Relaxed structures from a DFT study of gaseous BH2(OH2); name: aquadihydridoboron

They can include metastable forms and fragments. An ion may have rearranged or come apart. Learned potentials proposed many of the starting structures.

The neutral form of BH2(OH2) (1 B, 4 H and 1 O atoms, doublet), relaxed in ωB97X-D3(BJ):
6
pbc="F F F"
B 0.611 -0.553 -0.075
H 0.196 -1.559 0.423
H 1.004 -0.45 -1.201
O -0.635 0.549 0.058
H -0.885 0.598 0.99
H -0.29 1.415 -0.194

The cation of BH2(OH2) (1 B, 4 H and 1 O atoms, charge +1, singlet), relaxed in ωB97X-D3(BJ):
6
pbc="F F F"
B -0.702 0.021 -0.256
H -1.448 -0.645 0.369
H -0.837 0.715 -1.199
O 0.663 -0.02 0.241
H 0.931 -0.549 1.016
H 1.394 0.478 -0.171

The anion of BH2(OH2) (1 B, 4 H and 1 O atoms, charge -1, singlet), relaxed in ωB97X-D3(BJ):
6
pbc="F F F"
B 0.278 -0.894 -0.416
H 0.553 -0.947 0.812
H 0.596 -1.948 -1.025
O -0.267 0.129 -0.982
H -0.535 1.573 0.527
H -0.626 2.087 1.083
